Relaxed structures: GaGeTe on SnSe

In the stack, the two sheets are strained by up to about 3% to share a cell.

The stack (Ga36Ge36Se28Sn28Te36), relaxed in r2SCAN+rVV10:
164
Lattice="14.0589 0 0 -3.5653 18.4142 0 0 0 28.6164" pbc="T T F"
Sn 2.923 1.276 7.005
Sn 12.703 2.596 7.012
Sn 8.442 3.909 7.011
Sn 4.174 5.219 7.006
Sn -0.108 6.538 7.02
Sn 9.67 7.852 7.014
Sn 5.411 9.171 6.979
Sn 1.144 10.488 6.968
Sn 10.918 11.796 7.006
Sn 6.649 13.108 7
Sn 2.389 14.425 6.961
Sn -1.887 15.742 6.971
Sn 7.895 17.052 7.01
Sn 3.628 18.366 7.013
Se 7.849 10.563 7.145
Se 9.62 1.36 7.246
Se 10.871 5.301 7.232
Se 12.104 9.244 7.183
Se 3.577 11.882 7.222
Se -0.711 13.193 7.246
Se 9.08 14.506 7.175
Se 4.823 15.828 7.165
Se 0.543 17.146 7.245
Se 13.89 0.043 7.266
Se 5.353 2.679 7.254
Se 1.077 3.989 7.25
Se 6.595 6.623 7.257
Se 2.313 7.939 7.262
Se 0.818 10.575 9.642
Se 2.081 14.506 9.641
Se -2.199 15.82 9.646
Se 6.874 0.023 9.711
Se 2.607 1.356 9.692
Se 12.389 2.674 9.701
Se 8.113 3.988 9.705
Se 3.833 5.311 9.695
Se -0.438 6.629 9.713
Se 9.358 7.94 9.712
Se 5.096 9.259 9.662
Se 10.6 11.871 9.695
Se 6.343 13.179 9.699
Se 7.575 17.119 9.702
Sn 8.135 10.493 9.847
Sn 9.963 1.259 9.927
Sn 5.688 2.569 9.938
Sn 1.401 3.908 9.935
Sn 11.177 5.231 9.922
Sn 6.919 6.533 9.947
Sn 2.658 7.858 9.944
Sn -1.629 9.194 9.869
Sn 3.878 11.789 9.914
Sn -0.361 13.12 9.923
Sn 9.419 14.43 9.859
Sn 5.126 15.722 9.861
Sn 0.861 17.037 9.93
Sn -3.388 18.37 9.943
Te 4.994 0.18 13.439
Te 12.018 0.175 13.424
Te 8.486 2.226 13.442
Te 4.974 4.275 13.434
Te 1.462 6.298 13.429
Te 8.499 6.297 13.436
Te 4.967 8.35 13.433
Te 1.452 10.398 13.444
Te -2.076 12.443 13.437
Te -2.082 16.549 13.438
Te 1.462 2.213 13.452
Te 12.016 4.262 13.455
Te 11.996 8.338 13.467
Te 8.49 10.394 13.494
Te 4.964 12.449 13.455
Te 1.431 14.501 13.453
Te 8.454 14.503 13.478
Te 4.944 16.562 13.468
Ga 0.299 0.162 14.708
Ga 7.333 0.191 14.717
Ga 3.823 2.219 14.693
Ga 10.846 2.208 14.693
Ga 0.302 4.264 14.71
Ga 7.313 4.267 14.703
Ga 3.806 6.315 14.703
Ga 10.835 6.294 14.72
Ga 0.298 8.339 14.701
Ga 7.309 8.322 14.704
Ga 3.8 10.392 14.703
Ga 10.85 10.399 14.721
Ga 0.271 12.445 14.7
Ga 7.301 12.448 14.72
Ga 3.786 14.498 14.706
Ga 10.826 14.498 14.702
Ga 0.261 16.554 14.706
Ga 7.293 16.567 14.716
Ge 0.306 0.171 17.141
Ge 7.336 0.174 17.146
Ge 3.816 2.218 17.13
Ge 10.845 2.218 17.129
Ge 0.301 4.263 17.142
Ge 7.328 4.265 17.138
Ge 3.804 6.309 17.136
Ge 10.833 6.305 17.145
Ge 0.288 8.352 17.136
Ge 7.314 8.35 17.138
Ge 3.795 10.401 17.136
Ge 10.828 10.401 17.147
Ge 0.271 12.445 17.134
Ge 7.301 12.444 17.145
Ge 3.785 14.493 17.139
Ge 10.816 14.494 17.136
Ge 0.259 16.542 17.138
Ge 7.29 16.544 17.145
Ge 2.655 0.174 17.928
Ge 9.685 0.175 17.931
Ge 6.161 2.219 17.928
Ge 13.191 2.216 17.926
Ge 2.649 4.261 17.93
Ge 9.676 4.258 17.931
Ge -0.877 6.306 17.93
Ge 6.15 6.306 17.932
Ge 2.635 8.353 17.93
Ge 9.663 8.352 17.93
Ge -0.884 10.397 17.93
Ge 6.141 10.396 17.929
Ge 2.617 12.446 17.926
Ge 9.649 12.447 17.927
Ge -0.896 14.49 17.929
Ge 6.133 14.491 17.929
Ge 2.607 16.537 17.928
Ge 9.638 16.536 17.93
Ga 2.656 0.166 20.355
Ga 9.685 0.168 20.356
Ga 6.152 2.216 20.355
Ga 13.181 2.214 20.354
Ga 2.645 4.267 20.356
Ga 9.672 4.265 20.357
Ga -0.884 6.307 20.358
Ga 6.144 6.307 20.359
Ga 2.636 8.355 20.358
Ga 9.664 8.353 20.358
Ga -0.889 10.395 20.356
Ga 6.138 10.393 20.355
Ga 2.629 12.446 20.354
Ga 9.659 12.447 20.354
Ga -0.901 14.496 20.356
Ga 6.128 14.497 20.356
Ga 2.605 16.537 20.356
Ga 9.635 16.537 20.357
Te 5.001 0.166 21.608
Te 12.03 0.166 21.609
Te 1.478 2.214 21.597
Te 8.507 2.214 21.6
Te 4.989 4.26 21.613
Te 12.019 4.259 21.61
Te 1.468 6.308 21.604
Te 8.497 6.307 21.605
Te 4.98 8.351 21.614
Te 12.009 8.351 21.611
Te 1.462 10.4 21.604
Te 8.491 10.4 21.601
Te -2.055 12.444 21.605
Te 4.974 12.443 21.604
Te 1.45 14.489 21.604
Te 8.478 14.488 21.604
Te -2.073 16.537 21.606
Te 4.955 16.537 21.606
